Relaxed structures from a DFT study of Te(iPr)2 adsorbed on bare Cu(111)

They can include metastable forms and reference structures, such as a clean host or a free molecule. Learned potentials proposed many of the starting structures, and made any amorphous part.

A slab (C6Cu108H14Te), relaxed in r2SCAN+rVV10 with the first 54 atoms held:
129
Lattice="13.0813 0 0 -6.5407 11.3288 0 0 0 30" pbc="T T F"
Cu 2.907 0 5
Cu 7.267 0 5
Cu 11.628 0 5
Cu 0.727 1.259 5
Cu 5.087 1.259 5
Cu 9.448 1.259 5
Cu -1.454 2.518 5
Cu 2.907 2.518 5
Cu 7.267 2.518 5
Cu 0.727 3.776 5
Cu 5.087 3.776 5
Cu 9.448 3.776 5
Cu -1.454 5.035 5
Cu 2.907 5.035 5
Cu 7.267 5.035 5
Cu -3.634 6.294 5
Cu 0.727 6.294 5
Cu 5.087 6.294 5
Cu -1.454 7.553 5
Cu 2.907 7.553 5
Cu 7.267 7.553 5
Cu -3.634 8.811 5
Cu 0.727 8.811 5
Cu 5.087 8.811 5
Cu -5.814 10.07 5
Cu -1.454 10.07 5
Cu 2.907 10.07 5
Cu 1.454 0 7.056
Cu 5.814 0 7.056
Cu 10.174 0 7.056
Cu -0.727 1.259 7.056
Cu 3.634 1.259 7.056
Cu 7.994 1.259 7.056
Cu 1.454 2.518 7.056
Cu 5.814 2.518 7.056
Cu 10.174 2.518 7.056
Cu -0.727 3.776 7.056
Cu 3.634 3.776 7.056
Cu 7.994 3.776 7.056
Cu -2.907 5.035 7.056
Cu 1.454 5.035 7.056
Cu 5.814 5.035 7.056
Cu -0.727 6.294 7.056
Cu 3.634 6.294 7.056
Cu 7.994 6.294 7.056
Cu -2.907 7.553 7.056
Cu 1.454 7.553 7.056
Cu 5.814 7.553 7.056
Cu -5.087 8.811 7.056
Cu -0.727 8.811 7.056
Cu 3.634 8.811 7.056
Cu -2.907 10.07 7.056
Cu 1.454 10.07 7.056
Cu 5.814 10.07 7.056
Cu 2.172 1.243 9.097
Cu 6.529 1.243 9.094
Cu 10.893 1.248 9.099
Cu -0.005 2.505 9.098
Cu 4.354 2.499 9.095
Cu 8.711 2.504 9.099
Cu 2.175 3.76 9.097
Cu 6.542 3.776 9.124
Cu 10.895 3.764 9.095
Cu -0.001 5.022 9.096
Cu 4.357 5.019 9.096
Cu 8.702 5.021 9.115
Cu -2.185 6.28 9.093
Cu 2.176 6.281 9.097
Cu 6.541 6.278 9.114
Cu -0.004 7.539 9.097
Cu 4.355 7.541 9.096
Cu 8.707 7.538 9.109
Cu -2.186 8.797 9.096
Cu 2.173 8.8 9.099
Cu 6.534 8.793 9.111
Cu -4.368 10.058 9.098
Cu -0.008 10.056 9.099
Cu 4.351 10.062 9.096
Cu -2.189 11.311 9.098
Cu 2.17 11.316 9.099
Cu 6.531 11.318 9.096
Cu 0.718 1.243 11.139
Cu 5.076 1.232 11.136
Cu 9.44 1.23 11.138
Cu 2.892 2.494 11.137
Cu 7.259 2.472 11.133
Cu 11.625 2.494 11.136
Cu 5.062 3.743 11.127
Cu 9.452 3.739 11.127
Cu 0.718 3.756 11.14
Cu -1.454 5.012 11.128
Cu 2.887 5.013 11.13
Cu -3.62 6.279 11.121
Cu 0.717 6.274 11.14
Cu 5.052 6.278 11.121
Cu -1.455 7.538 11.133
Cu 2.888 7.537 11.136
Cu -3.631 8.807 11.135
Cu 0.716 8.792 11.14
Cu 5.064 8.805 11.132
Cu -1.461 10.051 11.142
Cu 2.893 10.052 11.141
Cu 7.259 10.073 11.137
Cu -3.641 11.314 11.141
Cu 0.715 11.303 11.14
Cu 5.076 11.313 11.138
Cu 7.258 4.984 11.223
Cu 7.26 7.573 11.169
H 9.594 3.783 13.547
H 4.796 3.851 13.507
Te 7.248 6.169 13.488
H -2.565 6.207 13.613
H 3.997 6.296 13.692
H 6.11 3.265 14.531
C 5.256 3.94 14.499
C 9.196 3.94 14.558
C -2.977 6.291 14.626
H 8.328 3.294 14.679
C 4.428 6.311 14.7
C 5.613 5.376 14.797
C 8.895 5.4 14.795
H -3.197 7.342 14.814
H 4.684 7.343 14.943
H 4.512 3.59 15.223
H 9.972 3.609 15.257
H -2.189 5.97 15.316
H 3.642 5.976 15.386
H 6.114 5.471 15.764
H 8.423 5.558 15.769

A slab (C6Cu108H14Te), relaxed in r2SCAN+rVV10 with the first 54 atoms held:
129
Lattice="13.0813 0 0 -6.5407 11.3288 0 0 0 30" pbc="T T F"
Cu 2.907 0 5
Cu 7.267 0 5
Cu 11.628 0 5
Cu 0.727 1.259 5
Cu 5.087 1.259 5
Cu 9.448 1.259 5
Cu -1.454 2.518 5
Cu 2.907 2.518 5
Cu 7.267 2.518 5
Cu 0.727 3.776 5
Cu 5.087 3.776 5
Cu 9.448 3.776 5
Cu -1.454 5.035 5
Cu 2.907 5.035 5
Cu 7.267 5.035 5
Cu -3.634 6.294 5
Cu 0.727 6.294 5
Cu 5.087 6.294 5
Cu -1.454 7.553 5
Cu 2.907 7.553 5
Cu 7.267 7.553 5
Cu -3.634 8.811 5
Cu 0.727 8.811 5
Cu 5.087 8.811 5
Cu -5.814 10.07 5
Cu -1.454 10.07 5
Cu 2.907 10.07 5
Cu 1.454 0 7.056
Cu 5.814 0 7.056
Cu 10.174 0 7.056
Cu -0.727 1.259 7.056
Cu 3.634 1.259 7.056
Cu 7.994 1.259 7.056
Cu 1.454 2.518 7.056
Cu 5.814 2.518 7.056
Cu 10.174 2.518 7.056
Cu -0.727 3.776 7.056
Cu 3.634 3.776 7.056
Cu 7.994 3.776 7.056
Cu -2.907 5.035 7.056
Cu 1.454 5.035 7.056
Cu 5.814 5.035 7.056
Cu -0.727 6.294 7.056
Cu 3.634 6.294 7.056
Cu 7.994 6.294 7.056
Cu -2.907 7.553 7.056
Cu 1.454 7.553 7.056
Cu 5.814 7.553 7.056
Cu -5.087 8.811 7.056
Cu -0.727 8.811 7.056
Cu 3.634 8.811 7.056
Cu -2.907 10.07 7.056
Cu 1.454 10.07 7.056
Cu 5.814 10.07 7.056
Cu 2.175 1.247 9.096
Cu 6.534 1.243 9.098
Cu 10.895 1.251 9.11
Cu -0.015 2.506 9.11
Cu 4.356 2.505 9.099
Cu 8.715 2.501 9.095
Cu 2.174 3.764 9.095
Cu 6.536 3.762 9.098
Cu 10.903 3.767 9.116
Cu -0.018 5.022 9.113
Cu 4.358 5.021 9.097
Cu 8.717 5.024 9.098
Cu -2.179 6.268 9.125
Cu 2.175 6.279 9.095
Cu 6.535 6.284 9.098
Cu -0.008 7.54 9.1
Cu 4.355 7.539 9.097
Cu 8.714 7.544 9.096
Cu -2.19 8.802 9.095
Cu 2.172 8.797 9.099
Cu 6.532 8.8 9.098
Cu -4.369 10.06 9.099
Cu -0.009 10.057 9.098
Cu 4.349 10.055 9.095
Cu -2.187 11.317 9.1
Cu 2.171 11.311 9.096
Cu 6.531 11.315 9.099
Cu 0.731 1.224 11.132
Cu 5.078 1.241 11.14
Cu 9.427 1.228 11.134
Cu 2.905 2.496 11.136
Cu 7.248 2.494 11.132
Cu 0.742 3.754 11.125
Cu 5.078 3.758 11.141
Cu 9.415 3.755 11.12
Cu 2.907 5.018 11.13
Cu 7.247 5.02 11.132
Cu 0.731 6.294 11.125
Cu 5.077 6.276 11.139
Cu 9.421 6.289 11.131
Cu 2.904 7.539 11.135
Cu 7.252 7.537 11.137
Cu -1.463 7.562 11.134
Cu -3.646 8.799 11.136
Cu 0.72 8.804 11.137
Cu 5.076 8.79 11.138
Cu 2.895 10.049 11.14
Cu 7.259 10.047 11.139
Cu -1.463 10.059 11.14
Cu -3.64 11.309 11.14
Cu 0.715 11.31 11.141
Cu 5.077 11.289 11.137
Cu 11.615 2.46 11.168
Cu -1.465 5.051 11.221
Te -1.315 3.874 13.485
H 1.077 6.265 13.467
H 8.489 3.751 13.574
H 9.383 6.2 13.622
H 1.923 3.851 13.755
C 0.583 6.204 14.447
H -0.292 6.852 14.417
C 8.902 3.623 14.583
C -3.328 5.998 14.635
H 9.15 2.568 14.712
C 1.483 3.874 14.759
C 10.085 4.535 14.807
C 0.266 4.772 14.796
H -2.476 6.654 14.817
H 1.258 2.848 15.054
H 1.291 6.611 15.179
H 8.103 3.882 15.286
H 8.954 6.275 15.331
H 2.249 4.272 15.433
H 10.552 4.341 15.777
H -0.255 4.699 15.755

A slab (C6Cu108H14Te), relaxed in r2SCAN+rVV10 with the first 54 atoms held:
129
Lattice="13.0813 0 0 -6.5407 11.3288 0 0 0 30" pbc="T T F"
Cu 2.907 0 5
Cu 7.267 0 5
Cu 11.628 0 5
Cu 0.727 1.259 5
Cu 5.087 1.259 5
Cu 9.448 1.259 5
Cu -1.454 2.518 5
Cu 2.907 2.518 5
Cu 7.267 2.518 5
Cu 0.727 3.776 5
Cu 5.087 3.776 5
Cu 9.448 3.776 5
Cu -1.454 5.035 5
Cu 2.907 5.035 5
Cu 7.267 5.035 5
Cu -3.634 6.294 5
Cu 0.727 6.294 5
Cu 5.087 6.294 5
Cu -1.454 7.553 5
Cu 2.907 7.553 5
Cu 7.267 7.553 5
Cu -3.634 8.811 5
Cu 0.727 8.811 5
Cu 5.087 8.811 5
Cu -5.814 10.07 5
Cu -1.454 10.07 5
Cu 2.907 10.07 5
Cu 1.454 0 7.056
Cu 5.814 0 7.056
Cu 10.174 0 7.056
Cu -0.727 1.259 7.056
Cu 3.634 1.259 7.056
Cu 7.994 1.259 7.056
Cu 1.454 2.518 7.056
Cu 5.814 2.518 7.056
Cu 10.174 2.518 7.056
Cu -0.727 3.776 7.056
Cu 3.634 3.776 7.056
Cu 7.994 3.776 7.056
Cu -2.907 5.035 7.056
Cu 1.454 5.035 7.056
Cu 5.814 5.035 7.056
Cu -0.727 6.294 7.056
Cu 3.634 6.294 7.056
Cu 7.994 6.294 7.056
Cu -2.907 7.553 7.056
Cu 1.454 7.553 7.056
Cu 5.814 7.553 7.056
Cu -5.087 8.811 7.056
Cu -0.727 8.811 7.056
Cu 3.634 8.811 7.056
Cu -2.907 10.07 7.056
Cu 1.454 10.07 7.056
Cu 5.814 10.07 7.056
Cu 2.173 1.244 9.099
Cu 6.529 1.242 9.094
Cu 10.893 1.248 9.099
Cu -0.005 2.505 9.098
Cu 4.353 2.497 9.094
Cu 8.711 2.505 9.1
Cu 2.175 3.76 9.099
Cu 6.541 3.776 9.12
Cu 10.895 3.765 9.096
Cu -0.002 5.022 9.098
Cu 4.356 5.017 9.094
Cu 8.703 5.022 9.114
Cu -2.186 6.279 9.097
Cu 2.175 6.281 9.1
Cu 6.539 6.278 9.109
Cu -0.005 7.538 9.1
Cu 4.352 7.542 9.095
Cu 8.708 7.537 9.109
Cu -2.185 8.797 9.097
Cu 2.173 8.799 9.101
Cu 6.533 8.794 9.11
Cu -4.368 10.058 9.099
Cu -0.008 10.055 9.1
Cu 4.35 10.062 9.096
Cu -2.189 11.311 9.1
Cu 2.169 11.316 9.099
Cu 6.531 11.318 9.096
Cu 0.718 1.242 11.139
Cu 5.075 1.233 11.14
Cu 9.439 1.23 11.136
Cu 2.893 2.495 11.142
Cu 7.256 2.475 11.131
Cu 11.624 2.494 11.136
Cu 5.06 3.739 11.124
Cu 9.452 3.74 11.126
Cu 0.717 3.756 11.14
Cu -1.455 5.014 11.134
Cu 2.888 5.012 11.137
Cu -3.619 6.279 11.13
Cu 0.717 6.274 11.143
Cu 5.045 6.278 11.112
Cu -1.457 7.536 11.14
Cu 2.887 7.535 11.143
Cu -3.631 8.806 11.136
Cu 0.715 8.791 11.14
Cu 5.062 8.802 11.134
Cu -1.462 10.052 11.143
Cu 2.892 10.051 11.141
Cu 7.258 10.072 11.136
Cu -3.641 11.313 11.142
Cu 0.714 11.304 11.14
Cu 5.075 11.312 11.138
Cu 7.256 4.989 11.21
Cu 7.257 7.572 11.159
H 9.593 3.801 13.494
Te 7.193 6.17 13.477
H 4.623 5.619 13.689
H 5.643 3.348 13.838
H -2.705 6.207 13.928
H 8.174 3.154 14.325
C 9.039 3.806 14.443
C 5.354 5.406 14.477
C 5.426 3.921 14.745
C 8.685 5.217 14.843
C -3.191 6.132 14.907
H 4.457 3.578 15.123
H 9.704 3.37 15.197
H -3.445 7.139 15.238
H 6.177 3.68 15.501
H 4.991 7.303 15.47
H -2.455 5.714 15.6
C 5.083 6.243 15.709
H 8.114 5.241 15.776
H 4.143 5.915 16.166
H 5.868 6.124 16.46

A slab (C6Cu108H14Te), relaxed in r2SCAN+rVV10 with the first 54 atoms held:
129
Lattice="13.0813 0 0 -6.5407 11.3288 0 0 0 30" pbc="T T F"
Cu 2.907 0 5
Cu 7.267 0 5
Cu 11.628 0 5
Cu 0.727 1.259 5
Cu 5.087 1.259 5
Cu 9.448 1.259 5
Cu -1.454 2.518 5
Cu 2.907 2.518 5
Cu 7.267 2.518 5
Cu 0.727 3.776 5
Cu 5.087 3.776 5
Cu 9.448 3.776 5
Cu -1.454 5.035 5
Cu 2.907 5.035 5
Cu 7.267 5.035 5
Cu -3.634 6.294 5
Cu 0.727 6.294 5
Cu 5.087 6.294 5
Cu -1.454 7.553 5
Cu 2.907 7.553 5
Cu 7.267 7.553 5
Cu -3.634 8.811 5
Cu 0.727 8.811 5
Cu 5.087 8.811 5
Cu -5.814 10.07 5
Cu -1.454 10.07 5
Cu 2.907 10.07 5
Cu 1.454 0 7.056
Cu 5.814 0 7.056
Cu 10.174 0 7.056
Cu -0.727 1.259 7.056
Cu 3.634 1.259 7.056
Cu 7.994 1.259 7.056
Cu 1.454 2.518 7.056
Cu 5.814 2.518 7.056
Cu 10.174 2.518 7.056
Cu -0.727 3.776 7.056
Cu 3.634 3.776 7.056
Cu 7.994 3.776 7.056
Cu -2.907 5.035 7.056
Cu 1.454 5.035 7.056
Cu 5.814 5.035 7.056
Cu -0.727 6.294 7.056
Cu 3.634 6.294 7.056
Cu 7.994 6.294 7.056
Cu -2.907 7.553 7.056
Cu 1.454 7.553 7.056
Cu 5.814 7.553 7.056
Cu -5.087 8.811 7.056
Cu -0.727 8.811 7.056
Cu 3.634 8.811 7.056
Cu -2.907 10.07 7.056
Cu 1.454 10.07 7.056
Cu 5.814 10.07 7.056
Cu 2.171 1.248 9.099
Cu 6.532 1.246 9.098
Cu 10.89 1.241 9.096
Cu -0.01 2.504 9.094
Cu 4.354 2.506 9.099
Cu 8.713 2.5 9.097
Cu 2.174 3.765 9.1
Cu 6.534 3.762 9.099
Cu 10.895 3.761 9.094
Cu -0.001 5.032 9.115
Cu 4.356 5.023 9.095
Cu 8.715 5.02 9.095
Cu -2.182 6.286 9.111
Cu 2.158 6.279 9.124
Cu 6.538 6.28 9.099
Cu -0.009 7.53 9.116
Cu 4.356 7.538 9.096
Cu 8.714 7.541 9.099
Cu -2.183 8.793 9.113
Cu 2.173 8.795 9.098
Cu 6.536 8.798 9.098
Cu -4.368 10.06 9.098
Cu -0.009 10.056 9.097
Cu 4.354 10.055 9.097
Cu -2.19 11.319 9.096
Cu 2.171 11.314 9.097
Cu 6.531 11.315 9.098
Cu 0.715 1.233 11.136
Cu 5.079 1.242 11.139
Cu 9.438 1.24 11.141
Cu 2.903 2.491 11.138
Cu 7.26 2.497 11.139
Cu 11.615 2.49 11.129
Cu 0.725 3.736 11.126
Cu 5.084 3.753 11.139
Cu 9.431 3.751 11.133
Cu -1.478 4.998 11.124
Cu 2.919 5.001 11.135
Cu 7.256 5.013 11.139
Cu 5.084 6.272 11.135
Cu 9.418 6.271 11.134
Cu 2.917 7.54 11.129
Cu 7.252 7.534 11.14
Cu -3.664 8.803 11.139
Cu 0.726 8.815 11.125
Cu 5.082 8.796 11.136
Cu -1.469 10.068 11.134
Cu 2.903 10.059 11.132
Cu 7.252 10.054 11.139
Cu -3.647 11.313 11.139
Cu 0.718 11.318 11.135
Cu 5.075 11.311 11.14
Cu 0.747 6.258 11.221
Cu -1.501 7.553 11.175
H 0.582 3.605 13.531
Te -0.28 6.841 13.483
H 2.936 7.806 13.53
H -1.97 4.053 13.659
H 1.207 9.735 13.679
C 0.679 4.034 14.537
C 2.621 7.479 14.53
H 1.68 4.456 14.624
H 2.785 6.404 14.595
C -1.804 4.446 14.669
C 0.973 9.379 14.689
C -0.418 5.035 14.802
C 1.195 7.888 14.805
H -2.592 5.169 14.881
H -0.051 9.673 14.922
H 0.594 3.202 15.244
H 3.287 7.973 15.247
H -1.909 3.602 15.359
H 1.65 9.901 15.374
H -0.288 5.526 15.77
H 0.849 7.51 15.77

The free adsorbate (C6H14Te), relaxed in r2SCAN+rVV10:
21
C6H14Te
Te -0.99 0.552 -0.966
C -2.347 -2.045 -0.264
C -1.176 -1.238 0.27
C 0.106 -2.046 0.309
H -2.502 -2.93 0.361
H -2.152 -2.391 -1.282
H -3.273 -1.47 -0.27
H -1.413 -0.855 1.265
H 0.942 -1.478 0.719
H -0.033 -2.93 0.942
H 0.385 -2.386 -0.69
C 2.032 1.062 -0.535
C 0.703 1.415 0.114
C 0.517 2.919 0.236
H 2.101 1.497 -1.534
H 2.172 -0.013 -0.633
H 2.859 1.464 0.062
H 0.625 0.95 1.1
H -0.404 3.174 0.76
H 0.488 3.393 -0.748
H 1.36 3.356 0.781

A slab (C6Cu108H14Te), relaxed in rev-vdW-DF2 with the first 54 atoms held:
129
Lattice="13.2553 0 0 -6.6277 11.4794 0 0 0 30.399" pbc="T T F"
Cu 2.946 0 5.066
Cu 7.364 0 5.066
Cu 11.783 0 5.066
Cu 0.737 1.276 5.066
Cu 5.155 1.276 5.066
Cu 9.574 1.276 5.066
Cu -1.473 2.551 5.066
Cu 2.946 2.551 5.066
Cu 7.364 2.551 5.066
Cu 0.737 3.826 5.066
Cu 5.155 3.826 5.066
Cu 9.574 3.826 5.066
Cu -1.473 5.102 5.066
Cu 2.946 5.102 5.066
Cu 7.364 5.102 5.066
Cu -3.682 6.378 5.066
Cu 0.737 6.378 5.066
Cu 5.155 6.378 5.066
Cu -1.473 7.654 5.066
Cu 2.946 7.654 5.066
Cu 7.364 7.654 5.066
Cu -3.682 8.928 5.066
Cu 0.737 8.928 5.066
Cu 5.155 8.928 5.066
Cu -5.891 10.204 5.066
Cu -1.473 10.204 5.066
Cu 2.946 10.204 5.066
Cu 1.473 0 7.15
Cu 5.891 0 7.15
Cu 10.309 0 7.15
Cu -0.737 1.276 7.15
Cu 3.682 1.276 7.15
Cu 8.1 1.276 7.15
Cu 1.473 2.551 7.15
Cu 5.891 2.551 7.15
Cu 10.309 2.551 7.15
Cu -0.737 3.826 7.15
Cu 3.682 3.826 7.15
Cu 8.1 3.826 7.15
Cu -2.946 5.102 7.15
Cu 1.473 5.102 7.15
Cu 5.891 5.102 7.15
Cu -0.737 6.378 7.15
Cu 3.682 6.378 7.15
Cu 8.1 6.378 7.15
Cu -2.946 7.654 7.15
Cu 1.473 7.654 7.15
Cu 5.891 7.654 7.15
Cu -5.155 8.928 7.15
Cu -0.737 8.928 7.15
Cu 3.682 8.928 7.15
Cu -2.946 10.204 7.15
Cu 1.473 10.204 7.15
Cu 5.891 10.204 7.15
Cu 2.197 1.26 9.219
Cu 6.617 1.258 9.217
Cu 11.033 1.254 9.216
Cu -0.012 2.534 9.212
Cu 4.409 2.536 9.218
Cu 8.827 2.53 9.217
Cu 2.2 3.811 9.218
Cu 6.619 3.808 9.219
Cu 11.037 3.807 9.212
Cu -0.003 5.097 9.236
Cu 4.411 5.087 9.214
Cu 8.828 5.083 9.214
Cu -2.213 6.364 9.228
Cu 2.182 6.359 9.245
Cu 6.622 6.36 9.218
Cu -0.011 7.625 9.236
Cu 4.412 7.634 9.214
Cu 8.827 7.637 9.219
Cu -2.216 8.907 9.228
Cu 2.199 8.909 9.215
Cu 6.62 8.911 9.218
Cu -4.428 10.189 9.217
Cu -0.012 10.187 9.214
Cu 4.41 10.185 9.216
Cu -2.221 11.465 9.216
Cu 2.198 11.461 9.216
Cu 6.616 11.461 9.217
Cu 0.72 1.244 11.285
Cu 9.559 1.249 11.292
Cu 5.141 1.251 11.289
Cu 2.937 2.518 11.286
Cu 7.352 2.523 11.289
Cu 11.766 2.518 11.28
Cu 0.729 3.781 11.271
Cu 5.147 3.797 11.289
Cu 9.554 3.795 11.283
Cu -1.501 5.058 11.271
Cu 2.952 5.062 11.283
Cu 7.349 5.073 11.289
Cu 5.147 6.35 11.285
Cu 9.543 6.347 11.284
Cu -1.523 7.646 11.311
Cu 2.951 7.635 11.275
Cu 7.346 7.627 11.29
Cu -3.713 8.911 11.29
Cu 0.731 8.924 11.268
Cu 5.146 8.906 11.285
Cu -1.491 10.191 11.284
Cu 2.937 10.185 11.281
Cu 7.346 10.181 11.288
Cu -3.698 11.456 11.289
Cu 0.723 11.461 11.284
Cu 5.139 11.454 11.29
Cu 0.752 6.339 11.384
H 0.761 3.712 13.732
Te -0.26 6.914 13.699
H 2.951 7.925 13.726
H -1.841 4.048 13.881
H 1.181 9.862 13.867
C 2.645 7.631 14.747
C 0.83 4.134 14.752
C -1.678 4.445 14.898
H 1.82 4.598 14.854
H 2.837 6.555 14.858
C 0.944 9.502 14.884
C -0.311 5.089 15.024
C 1.206 8.013 15.015
H -2.498 5.141 15.127
H -0.098 9.77 15.105
H 3.308 8.171 15.447
H 0.775 3.283 15.454
H -1.746 3.587 15.59
H 1.601 10.053 15.579
H -0.195 5.59 15.999
H 0.863 7.635 15.992

A slab (C6Cu108H14Te), relaxed in vdW-DF2 with the first 54 atoms held:
129
Lattice="13.7917 0 0 -6.8958 11.9439 0 0 0 31.629" pbc="T T F"
Cu 3.065 0 5.271
Cu 7.662 0 5.271
Cu 12.259 0 5.271
Cu 0.766 1.327 5.271
Cu 5.363 1.327 5.271
Cu 9.961 1.327 5.271
Cu -1.533 2.655 5.271
Cu 3.065 2.655 5.271
Cu 7.662 2.655 5.271
Cu 0.767 3.981 5.271
Cu 5.363 3.981 5.271
Cu 9.961 3.981 5.271
Cu -1.533 5.308 5.271
Cu 3.065 5.308 5.271
Cu 7.662 5.308 5.271
Cu -3.831 6.636 5.271
Cu 0.766 6.636 5.271
Cu 5.363 6.636 5.271
Cu -1.533 7.963 5.271
Cu 3.065 7.963 5.271
Cu 7.662 7.963 5.271
Cu -3.831 9.289 5.271
Cu 0.767 9.289 5.271
Cu 5.363 9.289 5.271
Cu -6.13 10.617 5.271
Cu -1.533 10.617 5.271
Cu 3.065 10.617 5.271
Cu 1.533 0 7.439
Cu 6.13 0 7.439
Cu 10.726 0 7.439
Cu -0.766 1.327 7.439
Cu 3.831 1.327 7.439
Cu 8.428 1.327 7.439
Cu 1.533 2.655 7.439
Cu 6.13 2.655 7.439
Cu 10.726 2.655 7.439
Cu -0.766 3.981 7.439
Cu 3.831 3.981 7.439
Cu 8.428 3.981 7.439
Cu -3.065 5.308 7.439
Cu 1.533 5.308 7.439
Cu 6.13 5.308 7.439
Cu -0.767 6.636 7.439
Cu 3.831 6.636 7.439
Cu 8.428 6.636 7.439
Cu -3.065 7.963 7.439
Cu 1.533 7.963 7.439
Cu 6.13 7.963 7.439
Cu -5.363 9.289 7.439
Cu -0.767 9.289 7.439
Cu 3.831 9.289 7.439
Cu -3.065 10.617 7.439
Cu 1.533 10.617 7.439
Cu 6.13 10.617 7.439
Cu 2.28 1.299 9.588
Cu 6.879 1.298 9.59
Cu 11.473 1.294 9.588
Cu -0.021 2.625 9.578
Cu 4.582 2.627 9.588
Cu 9.178 2.623 9.589
Cu 11.477 3.948 9.578
Cu 2.281 3.953 9.583
Cu 6.88 3.952 9.589
Cu -0.006 5.302 9.626
Cu 4.582 5.282 9.58
Cu 9.179 5.278 9.588
Cu -2.313 6.606 9.585
Cu 2.255 6.604 9.629
Cu 6.884 6.607 9.587
Cu -0.009 7.916 9.622
Cu 4.583 7.931 9.58
Cu 9.179 7.935 9.588
Cu -2.314 9.266 9.582
Cu 2.282 9.26 9.581
Cu 6.881 9.261 9.588
Cu -4.614 10.589 9.589
Cu -0.019 10.589 9.582
Cu 4.58 10.587 9.588
Cu -2.317 11.919 9.588
Cu 2.28 11.914 9.589
Cu 6.877 11.913 9.587
Cu 0.739 1.275 11.745
Cu 3.046 2.603 11.746
Cu 7.639 2.61 11.75
Cu 12.231 2.605 11.74
Cu 0.746 3.914 11.721
Cu 9.93 3.932 11.749
Cu -1.582 5.248 11.722
Cu 3.061 5.247 11.732
Cu 5.346 6.59 11.738
Cu -1.597 7.935 11.72
Cu 3.059 7.931 11.72
Cu 5.345 9.249 11.746
Cu 0.751 9.274 11.724
Cu -1.559 10.579 11.745
Cu 3.045 10.579 11.749
Cu 7.635 10.575 11.749
Cu 5.339 1.283 11.751
Cu 9.936 1.282 11.755
Cu 5.345 3.935 11.75
Cu 7.638 5.264 11.751
Cu 9.926 6.59 11.75
Cu 7.636 7.918 11.751
Cu -3.867 9.253 11.751
Cu -3.856 11.902 11.751
Cu 0.741 11.907 11.752
Cu 5.337 11.9 11.754
Cu 0.761 6.576 11.944
H 0.85 3.677 14.385
H 3.487 7.521 14.375
Te 0.105 7.015 14.596
H -1.732 4.249 14.662
H 2.036 9.719 14.696
C 0.989 4.02 15.414
C 3.222 7.248 15.4
H 2.011 4.386 15.512
H 3.247 6.161 15.475
C -1.495 4.552 15.685
C 1.84 9.372 15.715
C -0.056 5.069 15.797
C 1.871 7.841 15.802
H -2.227 5.298 15.999
H 0.884 9.785 16.039
H 0.881 3.145 16.067
H 4.004 7.65 16.056
H -1.612 3.668 16.322
H 2.626 9.787 16.356
H 0.135 5.46 16.799
H 1.579 7.506 16.8

The free adsorbate (C6H14Te), relaxed in rev-vdW-DF2:
21
C6H14Te
Te 0.621 -1.395 -0.162
C -0.464 0.55 1.99
C 0.869 0.141 1.385
C 1.835 -0.402 2.429
H -0.306 1.335 2.75
H -0.953 -0.305 2.48
H -1.16 0.954 1.241
H 1.33 0.991 0.86
H 2.805 -0.677 1.992
H 2.017 0.362 3.204
H 1.42 -1.29 2.931
C -0.258 1.081 -1.803
C -0.806 -0.279 -1.4
C -1.151 -1.142 -2.606
H 0.655 0.974 -2.407
H -0.019 1.711 -0.935
H -1.006 1.622 -2.408
H -1.694 -0.161 -0.762
H -1.567 -2.116 -2.312
H -0.265 -1.323 -3.233
H -1.901 -0.63 -3.232

The free adsorbate (C6H14Te), relaxed in vdW-DF2:
21
C6H14Te
Te 0.632 -1.43 -0.165
C -0.469 0.545 2.043
C 0.876 0.14 1.429
C 1.863 -0.394 2.476
H -0.312 1.327 2.797
H -0.949 -0.305 2.533
H -1.162 0.942 1.299
H 1.32 0.986 0.902
H 2.827 -0.652 2.034
H 2.039 0.369 3.243
H 1.468 -1.281 2.978
C -0.255 1.09 -1.853
C -0.816 -0.277 -1.445
C -1.179 -1.149 -2.655
H 0.651 0.979 -2.454
H -0.015 1.714 -0.991
H -0.997 1.63 -2.455
H -1.692 -0.151 -0.806
H -1.605 -2.108 -2.354
H -0.304 -1.343 -3.281
H -1.921 -0.633 -3.274
